Relaxed point defects in MgFe2O4 (Fd-3m)

Each is one defect in a periodic cell, named by the atoms that it adds and removes. Nearby atoms may have rearranged, and its site needn't be the most stable one. Unless it was free, the lattice is the bulk crystal's, which may come from another functional.

One O vacancy (Fe32Mg16O63, net moment 2 μB), relaxed in r2SCAN+U:
111
Lattice="0 -8.4624 -8.4624 0 -8.4624 8.4624 -8.4796 8.4624 0" pbc="T T T"
O -2.209 -6.434 -6.436
O -6.453 -2.206 -6.441
O -0.091 -8.558 -6.263
O -4.325 -4.317 -6.268
Mg -1.06 -5.297 -5.288
Mg -5.305 -1.069 -5.291
O -0.094 -10.513 -4.319
O -2.038 -8.55 -4.318
O -4.324 -6.27 -4.315
O -6.279 -4.316 -4.316
Fe -2.115 -10.576 -4.229
Fe -6.355 -6.344 -4.232
Fe -4.242 -4.235 -4.232
O -2.211 -4.152 -4.155
O -4.15 -2.209 -4.154
Fe -2.123 -2.119 -4.236
Fe -8.463 -0.005 -4.223
O -8.388 2.019 -4.175
O -6.469 0.007 -4.142
Mg -3.17 -7.405 -3.173
Mg -7.416 -3.166 -3.172
O -2.209 -10.663 -2.191
O -6.452 -6.432 -2.198
O -4.153 -4.154 -2.204
O -2.218 -2.212 -2.212
O -8.405 0.08 -2.2
Fe -2.113 -12.687 -2.113
Fe -4.236 -10.573 -2.113
Fe -2.118 -4.243 -2.123
Fe -4.252 -2.12 -2.121
Fe -6.347 0.026 -2.149
O -6.467 2.01 -2.121
Fe -8.453 2.115 -2.131
O -0.076 -12.776 -2.028
O -4.322 -8.538 -2.029
O -2.037 -6.264 -2.029
O -0.084 -4.309 -2.039
O -6.272 -2.048 -2.02
O -4.312 -0.086 -2.038
Mg -1.058 -9.519 -1.051
Mg -5.303 -5.286 -1.053
Mg -1.081 -1.076 -1.077
Mg -5.304 3.169 -1.053
O -0.089 -14.724 -0.088
O -2.029 -12.779 -0.076
O -4.323 -10.491 -0.077
O -6.269 -8.548 -0.086
O -0.092 -6.261 -0.082
O -2.038 -4.313 -0.087
O -4.319 -2.036 -0.085
O -6.27 -0.093 -0.083
Fe -4.24 -8.455 0.009
Fe -2.111 -6.345 -0.002
Fe -8.471 -4.232 0.01
Fe -0.005 -4.235 -0.01
Fe -6.356 -2.107 -0.007
Fe -4.249 -0.004 -0.008
Fe -2.136 2.117 -0.005
Fe -6.352 6.329 -0.004
O -2.22 -8.377 0.09
O -4.179 -6.426 0.115
O -6.443 -4.174 0.126
O -8.392 -2.211 0.091
O -2.199 0.085 0.084
O -4.149 2.029 0.085
O -6.452 4.316 0.083
O -8.391 6.272 0.081
Mg -7.568 -7.555 0.913
Mg -7.418 1.054 1.045
Mg -3.178 -11.637 1.058
Mg -3.182 -3.178 1.052
O -4.181 -8.349 2.039
O -2.162 -6.431 2.026
O -8.356 -4.176 2.045
O -6.452 -2.144 2.023
O -4.148 0.086 2.028
O -8.388 4.313 2.024
Fe -2.118 -8.452 2.118
Fe -4.208 -6.323 2.135
Fe -8.477 -2.115 2.119
Fe -0.01 -2.136 2.119
Fe -2.132 -0.006 2.123
Fe -4.243 2.114 2.115
Fe -6.357 4.228 2.114
O -2.035 -10.492 2.195
O -0.087 -8.546 2.198
O -4.334 -4.324 2.187
Fe -6.328 -4.168 2.158
O -2.042 -2.04 2.195
O -6.277 2.194 2.196
Mg -1.05 -5.28 3.179
Mg -5.292 -1.045 3.181
O -0.088 -10.492 4.149
O -2.04 -8.543 4.148
O -4.327 -6.249 4.119
O -6.25 -4.238 4.123
Fe -0.008 -8.464 4.231
Fe -6.353 -6.328 4.224
Fe -4.249 -4.225 4.247
O -2.211 -4.146 4.32
O -4.142 -2.189 4.321
O -6.453 0.087 4.318
O -8.388 2.03 4.317
Mg -3.194 -7.394 5.274
Mg -7.417 -3.169 5.287
Fe -0.008 -6.341 6.331
O -4.15 -4.146 6.271
Fe -6.349 0 6.333
O -8.391 0.086 6.273
O -2.04 -6.261 6.423
O -6.272 -2.029 6.43
